Relaxed structures: Rh(111) on HfO2(210) (polar orthorhombic hafnia structure)

The metal film is strained to fit the substrate, and the learned potential PET-MAD placed it. DFT then relaxed the substrate's upper half and the film's two nearest planes, with the rest of the film rigid.

The substrate's slab alone (32 Hf and 64 O atoms), relaxed in r2SCAN+rVV10:
96
Lattice="0 5.0449 0 -22.6341 0 0 0 0 28.5289" pbc="T T F"
O -12.435 0.884 5.508
O -1.118 0.884 5.508
O -18.234 1.157 5.5
O -6.917 1.157 5.5
Hf -16.693 0.134 6.146
Hf -5.376 0.134 6.146
O -15.107 1.349 6.277
O -3.789 1.349 6.277
Hf -22.422 2.067 6.303
Hf -11.105 2.067 6.303
O -20.806 0.938 6.467
O -9.489 0.938 6.467
O -14.992 3.916 6.505
O -3.675 3.916 6.505
O -20.796 3.449 6.583
O -9.479 3.449 6.583
Hf -19.159 2.287 6.874
Hf -7.842 2.287 6.874
O -17.449 3.438 6.861
O -6.132 3.438 6.861
Hf -13.508 0.112 7.008
Hf -2.191 0.112 7.008
O -12.268 3.43 7.223
O -0.951 3.43 7.223
Hf -15.618 2.605 7.928
Hf -4.301 2.605 7.928
O -16.953 0.897 7.959
O -5.636 0.897 7.959
O -11.587 0.979 8.012
O -0.269 0.979 8.012
Hf -21.048 4.888 8.193
Hf -9.731 4.888 8.193
O -19.462 1.214 8.583
O -8.145 1.214 8.583
O -14.121 1.268 8.686
O -2.804 1.268 8.686
O -19.382 3.75 8.79
O -8.065 3.75 8.79
O -14.081 3.77 8.994
O -2.764 3.77 8.994
Hf -12.394 2.526 9.221
Hf -1.077 2.526 9.221
O -21.829 3.243 9.258
O -10.512 3.243 9.258
Hf -17.895 0.004 9.523
Hf -6.578 0.004 9.523
O -16.786 3.215 9.529
O -5.469 3.215 9.529
O -21.295 0.719 10.227
O -9.978 0.719 10.227
Hf -20.141 2.461 10.269
Hf -8.824 2.461 10.269
Hf -14.255 0.076 10.544
Hf -2.938 0.076 10.544
O -16.172 0.732 10.54
O -4.855 0.732 10.54
O -12.593 1.29 10.828
O -1.276 1.29 10.828
O -18.631 1.208 11.026
O -7.314 1.208 11.026
O -12.571 3.833 11.115
O -1.254 3.833 11.115
O -18.556 3.716 11.227
O -7.239 3.716 11.227
Hf -16.948 2.382 11.606
Hf -5.631 2.382 11.606
O -21.064 3.425 11.828
O -9.747 3.425 11.828
O -15.096 3.546 11.771
O -3.779 3.546 11.771
Hf -22.388 0.096 11.896
Hf -11.071 0.096 11.896
O -14.431 0.966 12.557
O -3.114 0.966 12.557
Hf -13.189 2.673 12.795
Hf -1.872 2.673 12.795
O -20.567 0.923 12.906
O -9.25 0.923 12.906
Hf -18.841 4.81 12.918
Hf -7.524 4.81 12.918
O -17.217 0.946 13.217
O -5.9 0.946 13.217
O -11.709 1.417 13.306
O -0.392 1.417 13.306
O -17.191 3.48 13.33
O -5.874 3.48 13.33
O -11.574 3.894 13.53
O -0.257 3.894 13.53
Hf -15.583 4.628 13.467
Hf -4.266 4.628 13.467
Hf -21.313 2.667 13.642
Hf -9.996 2.667 13.642
O -14.25 3.461 14.286
O -2.933 3.461 14.286
O -19.778 3.691 14.293
O -8.461 3.691 14.293

The strained film alone (80 Rh atoms), relaxed in r2SCAN+rVV10:
80
Lattice="0 5.0449 0 -22.6341 0 0 0 0 28.5289" pbc="T T F"
Rh -20.714 0.58 16.512
Rh -16.187 0.58 16.512
Rh -11.661 0.58 16.512
Rh -7.134 0.58 16.512
Rh -2.607 0.58 16.512
Rh -18.451 1.841 16.512
Rh -13.924 1.841 16.512
Rh -9.397 1.841 16.512
Rh -4.87 1.841 16.512
Rh -0.344 1.841 16.512
Rh -20.714 3.102 16.512
Rh -16.187 3.102 16.512
Rh -11.661 3.102 16.512
Rh -7.134 3.102 16.512
Rh -2.607 3.102 16.512
Rh -18.451 4.364 16.512
Rh -13.924 4.364 16.512
Rh -9.397 4.364 16.512
Rh -4.87 4.364 16.512
Rh -0.344 4.364 16.512
Rh -19.227 0.582 18.725
Rh -14.7 0.582 18.725
Rh -10.174 0.582 18.725
Rh -5.647 0.582 18.725
Rh -1.12 0.582 18.725
Rh -21.491 1.843 18.725
Rh -16.964 1.843 18.725
Rh -12.437 1.843 18.725
Rh -7.91 1.843 18.725
Rh -3.383 1.843 18.725
Rh -19.227 3.104 18.725
Rh -14.7 3.104 18.725
Rh -10.174 3.104 18.725
Rh -5.647 3.104 18.725
Rh -1.12 3.104 18.725
Rh -21.491 4.365 18.725
Rh -16.964 4.365 18.725
Rh -12.437 4.365 18.725
Rh -7.91 4.365 18.725
Rh -3.383 4.365 18.725
Rh -22.265 0.582 20.948
Rh -17.738 0.582 20.948
Rh -13.211 0.582 20.948
Rh -8.684 0.582 20.948
Rh -4.157 0.582 20.948
Rh -20.001 1.843 20.948
Rh -15.474 1.843 20.948
Rh -10.948 1.843 20.948
Rh -6.421 1.843 20.948
Rh -1.894 1.843 20.948
Rh -22.265 3.104 20.948
Rh -17.738 3.104 20.948
Rh -13.211 3.104 20.948
Rh -8.684 3.104 20.948
Rh -4.157 3.104 20.948
Rh -20.001 4.366 20.948
Rh -15.474 4.366 20.948
Rh -10.948 4.366 20.948
Rh -6.421 4.366 20.948
Rh -1.894 4.366 20.948
Rh -20.756 0.582 23.135
Rh -16.229 0.582 23.135
Rh -11.702 0.582 23.135
Rh -7.175 0.582 23.135
Rh -2.648 0.582 23.135
Rh -18.492 1.843 23.135
Rh -13.965 1.843 23.135
Rh -9.439 1.843 23.135
Rh -4.912 1.843 23.135
Rh -0.385 1.843 23.135
Rh -20.756 3.105 23.135
Rh -16.229 3.105 23.135
Rh -11.702 3.105 23.135
Rh -7.175 3.105 23.135
Rh -2.648 3.105 23.135
Rh -18.492 4.366 23.135
Rh -13.965 4.366 23.135
Rh -9.439 4.366 23.135
Rh -4.912 4.366 23.135
Rh -0.385 4.366 23.135
